Relaxed structures: P63/mmc Zr3Al3C5(0001) on R-3m As(0001)

9 cells of Zr3Al3C5(0001) on 7 of As(0001), with [2-1-10] along [41-50]; the film is strained by −0.7% and −0.7% in the plane and +0.5% along its normal. The learned potential PET-MAD placed the film on the substrate, for up to three pairs of terminations. DFT then relaxed up to 6 Å on each side of the interface, with the rest of the substrate held and the rest of the film rigid, and the same atoms of each slab alone.

The interface (27 Al, 56 As, 45 C and 27 Zr atoms), relaxed in r2SCAN+rVV10:
155
Lattice="-1.8827 9.7827 0 -7.5307 -6.5218 0 0 0 40.32" pbc="T T F"
As -7.526 -6.519 6.561
As -5.643 -3.258 6.561
As -7.526 0.003 6.561
As -3.76 0.003 6.561
As -5.643 3.264 6.561
As -1.878 3.264 6.561
As -3.76 6.525 6.561
As -7.527 -2.171 7.855
As -3.761 -2.171 7.855
As -5.644 1.09 7.855
As -1.879 1.09 7.855
As -7.527 4.351 7.855
As -3.761 4.351 7.855
As -1.879 7.612 7.855
As -7.53 -4.348 10.153
As -5.647 -1.087 10.153
As -1.882 -1.087 10.153
As -7.53 2.174 10.153
As -3.765 2.174 10.153
As -5.647 5.435 10.153
As -1.882 5.435 10.153
As -5.648 -3.261 11.433
As -7.531 0 11.433
As -3.765 0 11.433
As 0 0 11.433
As -5.648 3.261 11.433
As -1.883 3.261 11.433
As -3.765 6.522 11.433
As -7.531 -2.174 13.724
As -3.765 -2.174 13.724
As -5.648 1.087 13.724
As -1.883 1.087 13.724
As -7.531 4.348 13.724
As -3.765 4.348 13.724
As -1.883 7.609 13.724
As -7.529 -4.355 15.033
As -5.659 -1.075 15.025
As -1.891 -1.082 15.036
As -7.533 2.163 15.025
As -3.762 2.181 15.007
As -5.653 5.41 14.974
As -1.871 5.436 15.021
As -4.135 6.348 17.528
As -4.807 -3.058 17.583
As -1.925 3.406 17.83
As -4.277 0.596 17.882
As -6.042 3.463 17.93
As -0.206 -0.048 18.998
As -3.914 4.355 18.971
As -8.403 0.152 19.111
As -5.501 -4.731 19.208
As -7.582 -2.23 19.158
As -2.277 1.372 19.157
As -4.406 -1.368 19.287
As -6.204 1.443 19.268
As -3.843 7.921 19.349
Al -7.875 -3.119 21.596
Al -8.507 0.074 21.633
Al -9.163 3.309 21.588
Al -6.629 5.475 21.627
Al -5.333 -1.038 21.698
Al -2.82 1.197 21.671
Al -5.985 2.192 21.679
Al -3.507 4.424 21.66
Al -4.073 7.641 21.744
C -5.979 -2.834 22.389
C -3.447 -0.634 22.38
C -6.606 0.39 22.419
C -0.943 1.555 22.371
C -4.108 2.608 22.36
C -7.256 3.655 22.353
C -1.632 4.791 22.387
C -4.759 5.847 22.38
C -2.21 8.036 22.455
Zr -6.624 -4.644 23.897
Zr -4.112 -2.485 23.94
Zr -7.247 -1.387 23.93
Zr -1.583 -0.293 23.935
Zr -4.729 0.786 23.947
Zr -7.881 1.87 23.922
Zr -2.218 2.972 23.932
Zr -5.369 4.044 23.932
Zr -2.839 6.221 23.95
C -7.872 -3.201 25.205
C -5.36 -1.027 25.211
C -8.498 0.061 25.218
C -2.847 1.155 25.21
C -5.986 2.235 25.21
C -9.123 3.328 25.209
C -3.485 4.409 25.213
C -6.617 5.495 25.203
C -4.105 7.673 25.213
Zr -5.991 -2.84 26.596
Zr -3.479 -0.665 26.599
Zr -6.618 0.422 26.599
Zr -0.965 1.511 26.596
Zr -4.107 2.597 26.601
Zr -7.247 3.684 26.593
Zr -1.595 4.768 26.602
Zr -4.736 5.856 26.6
Zr -2.222 8.034 26.603
C -6.616 -4.648 27.995
C -4.106 -2.474 27.995
C -7.244 -1.387 27.995
C -1.596 -0.3 27.995
C -4.733 0.787 27.995
C -7.871 1.874 27.995
C -2.223 2.961 27.995
C -5.361 4.048 27.995
C -2.851 6.222 27.995
Zr -7.871 -3.198 29.256
Zr -5.361 -1.024 29.256
Zr -8.499 0.063 29.256
Zr -2.85 1.15 29.256
Zr -5.988 2.237 29.256
Zr -9.126 3.324 29.256
Zr -3.478 4.411 29.256
Zr -6.616 5.498 29.256
Zr -4.106 7.672 29.256
C -5.988 -2.836 30.684
C -3.478 -0.662 30.684
C -6.615 0.425 30.684
C -0.967 1.512 30.684
C -4.105 2.599 30.684
C -7.243 3.686 30.684
C -1.595 4.773 30.684
C -4.733 5.86 30.684
C -2.222 8.034 30.684
Al -6.615 -4.647 31.569
Al -4.104 -2.473 31.569
Al -7.242 -1.386 31.569
Al -1.594 -0.299 31.569
Al -4.732 0.787 31.569
Al -7.87 1.874 31.569
Al -2.222 2.961 31.569
Al -5.36 4.048 31.569
Al -2.849 6.222 31.569
C -6.622 -4.65 33.535
C -4.111 -2.476 33.535
C -7.249 -1.389 33.535
C -1.601 -0.302 33.535
C -4.739 0.785 33.535
C -7.877 1.872 33.535
C -2.229 2.959 33.535
C -5.367 4.046 33.535
C -2.856 6.22 33.535
Al -5.994 -2.838 33.748
Al -3.484 -0.664 33.748
Al -6.621 0.423 33.748
Al -0.973 1.51 33.748
Al -4.111 2.597 33.748
Al -7.249 3.684 33.748
Al -1.601 4.771 33.748
Al -4.739 5.858 33.748
Al -2.228 8.031 33.748

The strained slab of P63/mmc Zr3Al3C5(0001) alone (27 Al, 45 C and 27 Zr atoms), relaxed in r2SCAN+rVV10:
99
Lattice="-1.8827 9.7827 0 -7.5307 -6.5218 0 0 0 25.6" pbc="T T F"
Al -7.873 -3.206 6.783
Al -5.363 -1.032 6.783
Al -8.5 0.054 6.783
Al -2.853 1.141 6.783
Al -5.99 2.228 6.783
Al -9.129 3.315 6.783
Al -3.48 4.402 6.783
Al -6.618 5.49 6.783
Al -4.108 7.663 6.783
C -5.991 -2.844 7.32
C -3.48 -0.67 7.32
C -6.618 0.417 7.32
C -0.97 1.504 7.32
C -4.107 2.591 7.32
C -7.245 3.677 7.32
C -1.598 4.765 7.32
C -4.734 5.851 7.32
C -2.225 8.025 7.322
Zr -6.617 -4.652 9.033
Zr -4.106 -2.478 9.033
Zr -7.244 -1.391 9.033
Zr -1.596 -0.304 9.033
Zr -4.734 0.783 9.034
Zr -7.872 1.87 9.033
Zr -2.224 2.957 9.034
Zr -5.361 4.044 9.034
Zr -2.851 6.218 9.034
C -7.873 -3.205 10.257
C -5.362 -1.032 10.257
C -8.5 0.055 10.257
C -2.852 1.142 10.257
C -5.99 2.229 10.257
C -9.128 3.316 10.257
C -3.48 4.403 10.257
C -6.617 5.49 10.257
C -4.107 7.664 10.257
Zr -5.99 -2.844 11.657
Zr -3.48 -0.67 11.657
Zr -6.618 0.417 11.657
Zr -0.97 1.504 11.657
Zr -4.107 2.591 11.658
Zr -7.245 3.678 11.657
Zr -1.597 4.765 11.657
Zr -4.735 5.852 11.657
Zr -2.225 8.026 11.657
C -6.616 -4.651 13.05
C -4.106 -2.477 13.05
C -7.244 -1.391 13.05
C -1.596 -0.304 13.05
C -4.734 0.784 13.05
C -7.871 1.87 13.05
C -2.223 2.957 13.05
C -5.361 4.044 13.05
C -2.851 6.218 13.05
Zr -7.871 -3.201 14.311
Zr -5.361 -1.028 14.311
Zr -8.499 0.06 14.311
Zr -2.851 1.146 14.311
Zr -5.989 2.233 14.311
Zr -9.126 3.32 14.311
Zr -3.478 4.407 14.311
Zr -6.616 5.494 14.311
Zr -4.106 7.668 14.311
C -5.988 -2.839 15.739
C -3.478 -0.665 15.739
C -6.616 0.422 15.739
C -0.968 1.509 15.739
C -4.105 2.595 15.739
C -7.243 3.683 15.739
C -1.595 4.769 15.739
C -4.733 5.856 15.739
C -2.223 8.03 15.739
Al -6.615 -4.651 16.625
Al -4.105 -2.477 16.625
Al -7.243 -1.39 16.625
Al -1.595 -0.303 16.625
Al -4.732 0.784 16.625
Al -7.87 1.871 16.625
Al -2.222 2.958 16.625
Al -5.36 4.045 16.625
Al -2.85 6.219 16.625
C -6.622 -4.653 18.59
C -4.112 -2.479 18.59
C -7.249 -1.392 18.59
C -1.601 -0.305 18.59
C -4.739 0.782 18.59
C -7.877 1.869 18.59
C -2.229 2.956 18.59
C -5.367 4.043 18.59
C -2.857 6.216 18.59
Al -5.994 -2.841 18.803
Al -3.484 -0.668 18.803
Al -6.622 0.419 18.803
Al -0.974 1.506 18.803
Al -4.111 2.593 18.803
Al -7.249 3.68 18.803
Al -1.601 4.767 18.803
Al -4.739 5.854 18.803
Al -2.229 8.028 18.803

The interface (27 Al, 56 As, 45 C and 27 Zr atoms), relaxed in r2SCAN+rVV10:
155
Lattice="-1.8827 9.7827 0 -7.5307 -6.5218 0 0 0 40.32" pbc="T T F"
As -7.526 -6.519 6.732
As -5.643 -3.258 6.732
As -7.526 0.003 6.732
As -3.76 0.003 6.732
As -5.643 3.264 6.732
As -1.878 3.264 6.732
As -3.76 6.525 6.732
As -7.527 -2.171 8.026
As -3.761 -2.171 8.026
As -5.644 1.09 8.026
As -1.879 1.09 8.026
As -7.527 4.351 8.026
As -3.761 4.351 8.026
As -1.879 7.612 8.026
As -7.53 -4.348 10.324
As -5.647 -1.087 10.324
As -1.882 -1.087 10.324
As -7.53 2.174 10.324
As -3.765 2.174 10.324
As -5.647 5.435 10.324
As -1.882 5.435 10.324
As -5.648 -3.261 11.604
As -7.531 0 11.604
As -3.765 0 11.604
As 0 0 11.604
As -5.648 3.261 11.604
As -1.883 3.261 11.604
As -3.765 6.522 11.604
As -7.531 -2.174 13.895
As -3.765 -2.174 13.895
As -5.648 1.087 13.895
As -1.883 1.087 13.895
As -7.531 4.348 13.895
As -3.765 4.348 13.895
As -1.883 7.609 13.895
As -7.563 -4.353 15.166
As -5.654 -1.098 15.183
As -1.886 -1.057 15.166
As -7.538 2.165 15.151
As -5.644 5.435 15.154
As -1.888 5.449 15.16
As -3.873 2.23 15.277
As -3.76 -0.037 17.285
As -5.601 3.251 17.345
As -7.523 0.019 17.412
As -1.835 3.248 17.391
As -3.764 6.547 17.433
As -7.445 -6.407 17.852
As -5.641 -3.37 17.961
As -5.577 1.099 18.596
As -3.769 4.325 18.62
As -2.03 1.105 18.724
As -7.63 -2.115 18.802
As -3.667 -2.042 18.796
As -1.863 7.57 18.757
As -7.553 4.311 19.596
Al -2.846 -1.379 21.517
Al -0.935 4.108 21.506
Al -4.058 5.129 21.508
Al -1.598 7.328 21.466
Al -5.306 -3.442 21.645
Al -5.958 -0.251 21.576
Al -0.429 0.805 21.593
Al -3.443 1.893 21.575
Al -6.524 2.898 21.626
C -7.87 4.442 21.589
C -6.588 -2.057 21.796
C -4.074 0.087 21.78
C -7.254 1.161 21.779
C -1.57 2.311 21.78
C -4.693 3.339 21.796
C -2.2 5.529 21.773
C -5.31 6.575 21.778
C -2.848 8.777 21.766
Al -4.076 0.087 23.738
Al -7.253 1.162 23.74
Al -1.572 2.301 23.742
Al -4.692 3.363 23.748
Al -7.861 4.443 23.737
Al -2.199 5.534 23.729
Al -5.308 6.603 23.741
Al -2.838 8.767 23.73
Al -6.61 -2.061 23.753
C -5.342 -3.542 24.549
C -2.828 -1.36 24.62
C -5.967 -0.262 24.619
C -0.309 0.824 24.555
C -3.451 1.907 24.618
C -6.61 3.006 24.552
C -0.946 4.09 24.629
C -4.078 5.166 24.628
C -1.581 7.341 24.627
Zr -4.71 -1.717 26.041
Zr -2.207 0.452 26.038
Zr -5.339 1.536 26.037
Zr -8.484 2.621 26.048
Zr -2.829 3.717 26.048
Zr -3.457 6.973 26.048
Zr -7.228 -3.89 26.052
Zr -7.855 -0.633 26.051
Zr -5.963 4.801 26.05
C -6.596 -2.081 27.352
C -4.086 0.093 27.352
C -7.223 1.18 27.352
C -1.575 2.267 27.352
C -4.713 3.354 27.352
C -7.851 4.441 27.352
C -2.203 5.528 27.352
C -5.341 6.615 27.352
C -2.83 8.789 27.352
Zr -5.341 -3.53 28.743
Zr -2.831 -1.356 28.743
Zr -5.968 -0.269 28.743
Zr -0.32 0.818 28.743
Zr -3.458 1.905 28.743
Zr -6.596 2.992 28.743
Zr -0.948 4.079 28.743
Zr -4.086 5.166 28.743
Zr -1.575 7.34 28.743
C -7.225 -3.894 30.145
C -4.715 -1.72 30.145
C -7.852 -0.633 30.145
C -2.204 0.454 30.145
C -5.342 1.541 30.145
C -8.48 2.628 30.145
C -2.832 3.715 30.145
C -5.97 4.802 30.145
C -3.459 6.976 30.145
Zr -6.598 -2.08 31.365
Zr -4.088 0.093 31.365
Zr -7.226 1.18 31.365
Zr -1.578 2.267 31.365
Zr -4.716 3.354 31.365
Zr -7.854 4.441 31.365
Zr -2.205 5.528 31.365
Zr -5.343 6.615 31.365
Zr -2.833 8.789 31.365
C -5.341 -3.53 33.145
C -2.83 -1.356 33.145
C -5.968 -0.269 33.145
C -0.32 0.818 33.145
C -3.458 1.905 33.145
C -6.596 2.992 33.145
C -0.948 4.079 33.145
C -4.085 5.166 33.145
C -1.575 7.34 33.145
Al -7.224 -3.891 33.594
Al -4.713 -1.717 33.594
Al -7.851 -0.63 33.594
Al -2.203 0.457 33.594
Al -5.341 1.544 33.594
Al -8.479 2.631 33.594
Al -2.831 3.718 33.594
Al -5.969 4.805 33.594
Al -3.458 6.979 33.594

The strained slab of P63/mmc Zr3Al3C5(0001) alone (27 Al, 45 C and 27 Zr atoms), relaxed in r2SCAN+rVV10:
99
Lattice="-1.8827 9.7827 0 -7.5307 -6.5218 0 0 0 25.6" pbc="T T F"
Al -5.349 -3.531 6.783
Al -2.839 -1.357 6.783
Al -5.977 -0.27 6.783
Al -0.329 0.817 6.783
Al -3.466 1.904 6.783
Al -6.604 2.991 6.783
Al -0.956 4.078 6.783
Al -4.094 5.165 6.783
Al -1.583 7.339 6.783
C -6.601 -2.074 6.99
C -4.091 0.101 6.99
C -7.228 1.188 6.99
C -1.58 2.274 6.99
C -4.719 3.361 6.99
C -7.857 4.449 6.99
C -2.208 5.536 6.99
C -5.346 6.622 6.99
C -2.836 8.796 6.99
Al -6.598 -2.069 8.959
Al -4.088 0.105 8.959
Al -7.226 1.192 8.959
Al -1.578 2.278 8.959
Al -4.716 3.365 8.959
Al -7.854 4.452 8.959
Al -2.206 5.539 8.959
Al -5.343 6.626 8.959
Al -2.833 8.8 8.959
C -5.343 -3.518 9.842
C -2.833 -1.344 9.842
C -5.97 -0.257 9.842
C -0.322 0.83 9.842
C -3.46 1.917 9.842
C -6.598 3.004 9.842
C -0.95 4.091 9.842
C -4.088 5.178 9.842
C -1.577 7.352 9.842
Zr -7.227 -3.885 11.269
Zr -4.717 -1.711 11.269
Zr -7.854 -0.624 11.269
Zr -2.207 0.463 11.269
Zr -5.344 1.55 11.269
Zr -8.482 2.637 11.269
Zr -2.834 3.724 11.269
Zr -5.972 4.811 11.269
Zr -3.462 6.985 11.269
C -6.598 -2.071 12.584
C -4.088 0.103 12.584
C -7.226 1.19 12.584
C -1.578 2.277 12.584
C -4.716 3.364 12.584
C -7.854 4.451 12.584
C -2.205 5.538 12.584
C -5.343 6.625 12.584
C -2.833 8.799 12.584
Zr -5.343 -3.52 13.976
Zr -2.833 -1.346 13.976
Zr -5.971 -0.259 13.976
Zr -0.323 0.828 13.976
Zr -3.461 1.915 13.976
Zr -6.599 3.002 13.976
Zr -0.95 4.089 13.976
Zr -4.088 5.176 13.976
Zr -1.578 7.35 13.976
C -7.227 -3.883 15.378
C -4.717 -1.709 15.378
C -7.855 -0.622 15.378
C -2.207 0.465 15.378
C -5.345 1.552 15.378
C -8.482 2.639 15.378
C -2.834 3.726 15.378
C -5.972 4.813 15.378
C -3.462 6.987 15.378
Zr -6.601 -2.07 16.597
Zr -4.091 0.104 16.597
Zr -7.228 1.191 16.597
Zr -1.58 2.278 16.597
Zr -4.718 3.365 16.597
Zr -7.856 4.452 16.597
Zr -2.208 5.539 16.597
Zr -5.346 6.626 16.597
Zr -2.836 8.8 16.597
C -5.343 -3.519 18.378
C -2.833 -1.346 18.378
C -5.971 -0.259 18.378
C -0.323 0.828 18.378
C -3.46 1.915 18.378
C -6.598 3.002 18.378
C -0.95 4.089 18.378
C -4.088 5.176 18.378
C -1.578 7.35 18.378
Al -7.226 -3.88 18.827
Al -4.716 -1.706 18.827
Al -7.854 -0.619 18.827
Al -2.206 0.468 18.827
Al -5.343 1.555 18.827
Al -8.481 2.642 18.827
Al -2.833 3.729 18.827
Al -5.971 4.816 18.827
Al -3.461 6.989 18.827
